Relaxed structures: Im-3m Na(110) on Pmn21 TaIrTe4(001)

12 cells of Na(110) on 3 of TaIrTe4(001), with [1-10] along [100]; the film is strained by −0.1% and −3.2% in the plane and +1.1% along its normal. The learned potential PET-MAD placed the film on the substrate, for up to three pairs of terminations. DFT then relaxed up to 6 Å on each side of the interface, with the rest of the substrate held and the rest of the film rigid, and the same atoms of each slab alone.

The interface (Ir12Na48Ta12Te48), relaxed in r2SCAN+rVV10:
120
Lattice="11.4514 0 0 0 12.5387 0 0 0 35.84" pbc="T T F"
Te 1.91 2.228 7.039
Te 5.727 2.228 7.039
Te 9.544 2.228 7.039
Te 1.906 8.669 7.056
Te 5.724 8.669 7.056
Te 9.541 8.669 7.056
Te 0.002 5.413 7.498
Te 3.819 5.413 7.498
Te 7.636 5.413 7.498
Te 0.001 11.709 7.62
Te 3.818 11.709 7.62
Te 7.635 11.709 7.62
Ta 0.003 2.85 8.924
Ta 3.82 2.85 8.924
Ta 7.637 2.85 8.924
Ir 3.815 9.336 8.876
Ir 7.632 9.336 8.876
Ir 11.449 9.336 8.876
Ir 1.91 0.409 9.025
Ir 5.727 0.409 9.025
Ir 9.544 0.409 9.025
Ta 1.914 6.895 9.025
Ta 5.731 6.895 9.025
Ta 9.549 6.895 9.025
Te 1.906 10.568 10.246
Te 5.723 10.568 10.246
Te 9.54 10.568 10.246
Te 1.91 4.335 10.429
Te 5.727 4.335 10.429
Te 9.544 4.335 10.429
Te 0.002 1.037 10.853
Te 3.819 1.037 10.853
Te 7.636 1.037 10.853
Te 0.005 7.537 10.903
Te 3.822 7.537 10.903
Te 7.639 7.537 10.903
Te 0.002 10.214 13.682
Te 3.821 10.208 13.685
Te 7.642 10.219 13.678
Te -0.001 3.735 13.772
Te 3.821 3.726 13.76
Te 7.64 3.739 13.775
Te 1.901 6.984 14.234
Te 5.753 7.007 14.22
Te 9.542 7.028 14.218
Te 1.913 0.704 14.3
Te 5.723 0.703 14.3
Te 9.547 0.7 14.302
Ir 1.913 3.082 15.595
Ir 5.725 3.084 15.593
Ir 9.546 3.082 15.594
Ta 1.905 9.554 15.563
Ta 5.742 9.571 15.567
Ta 9.543 9.587 15.577
Ta 3.857 5.529 15.694
Ta 7.676 5.535 15.722
Ta 11.389 5.53 15.717
Ir 0.003 12.001 15.678
Ir 3.819 12.003 15.678
Ir 7.634 12.002 15.676
Te 7.629 1.824 16.945
Te 0.011 1.826 16.957
Te 3.816 1.833 16.965
Te 3.832 8.075 17.076
Te 7.649 8.097 17.117
Te 11.44 8.087 17.108
Te 1.909 11.365 17.535
Te 5.728 11.382 17.546
Te 1.914 4.907 17.584
Te 5.745 4.892 17.616
Te 9.538 11.401 17.563
Te 9.54 4.854 17.66
Na 2.002 8.889 19.481
Na 5.627 8.929 19.513
Na 9.472 2.371 19.601
Na 9.602 9.003 19.588
Na 5.86 2.604 19.712
Na 1.738 2.725 19.813
Na 11.442 6.018 19.875
Na 7.679 6.117 19.872
Na 3.754 12.418 19.883
Na 3.85 5.759 19.987
Na 0.066 12.086 20.008
Na 7.541 11.933 20.108
Na 4.064 2.995 22.785
Na 10.037 3.287 22.824
Na 7.194 9.264 22.761
Na 1.166 9.471 22.798
Na 1.314 0.975 22.945
Na 7.076 1.271 22.924
Na 1.499 5.304 22.939
Na 9.898 7.178 22.893
Na 4.178 7.546 22.875
Na 6.834 5.148 22.967
Na 4.348 11.376 22.956
Na 9.776 11.558 22.955
Na 4.189 1.058 25.92
Na 9.914 1.058 25.92
Na 1.326 3.147 25.92
Na 7.052 3.147 25.92
Na 4.189 5.237 25.92
Na 9.914 5.237 25.92
Na 1.326 7.327 25.92
Na 7.052 7.327 25.92
Na 4.189 9.417 25.92
Na 9.914 9.417 25.92
Na 1.326 11.506 25.92
Na 7.052 11.506 25.92
Na 1.326 1.062 28.907
Na 7.052 1.062 28.907
Na 4.189 3.151 28.907
Na 9.915 3.151 28.907
Na 1.326 5.241 28.907
Na 7.052 5.241 28.907
Na 4.189 7.331 28.907
Na 9.915 7.331 28.907
Na 1.326 9.421 28.907
Na 7.052 9.421 28.907
Na 4.189 11.511 28.907
Na 9.915 11.511 28.907

The strained slab of Im-3m Na(110) alone (Na48), relaxed in r2SCAN+rVV10:
48
Lattice="11.4514 0 0 0 12.5387 0 0 0 22.4" pbc="T T F"
Na 4.204 1.057 6.774
Na 9.926 1.052 6.78
Na 1.338 3.132 6.768
Na 7.07 3.148 6.773
Na 4.191 5.228 6.778
Na 9.932 5.237 6.774
Na 1.343 7.333 6.768
Na 7.062 7.312 6.774
Na 4.21 9.412 6.766
Na 9.924 9.412 6.785
Na 1.338 11.502 6.767
Na 7.067 11.509 6.773
Na 7.062 1.048 9.691
Na 1.335 1.052 9.691
Na 4.201 3.139 9.696
Na 9.914 3.146 9.696
Na 1.336 5.232 9.684
Na 7.055 5.231 9.693
Na 4.195 7.326 9.698
Na 9.923 7.319 9.702
Na 1.329 9.414 9.691
Na 7.061 9.408 9.687
Na 4.196 11.498 9.691
Na 9.919 11.502 9.697
Na 4.196 1.053 12.647
Na 9.922 1.053 12.647
Na 1.333 3.143 12.647
Na 7.059 3.143 12.647
Na 4.196 5.232 12.647
Na 9.922 5.232 12.647
Na 1.333 7.322 12.647
Na 7.059 7.322 12.647
Na 4.196 9.412 12.647
Na 9.922 9.412 12.647
Na 1.333 11.502 12.647
Na 7.059 11.502 12.647
Na 1.333 1.057 15.634
Na 7.059 1.057 15.634
Na 4.196 3.147 15.634
Na 9.922 3.147 15.634
Na 1.333 5.236 15.634
Na 7.059 5.236 15.634
Na 4.196 7.326 15.634
Na 9.922 7.326 15.634
Na 1.333 9.416 15.634
Na 7.059 9.416 15.634
Na 4.196 11.506 15.634
Na 9.922 11.506 15.634
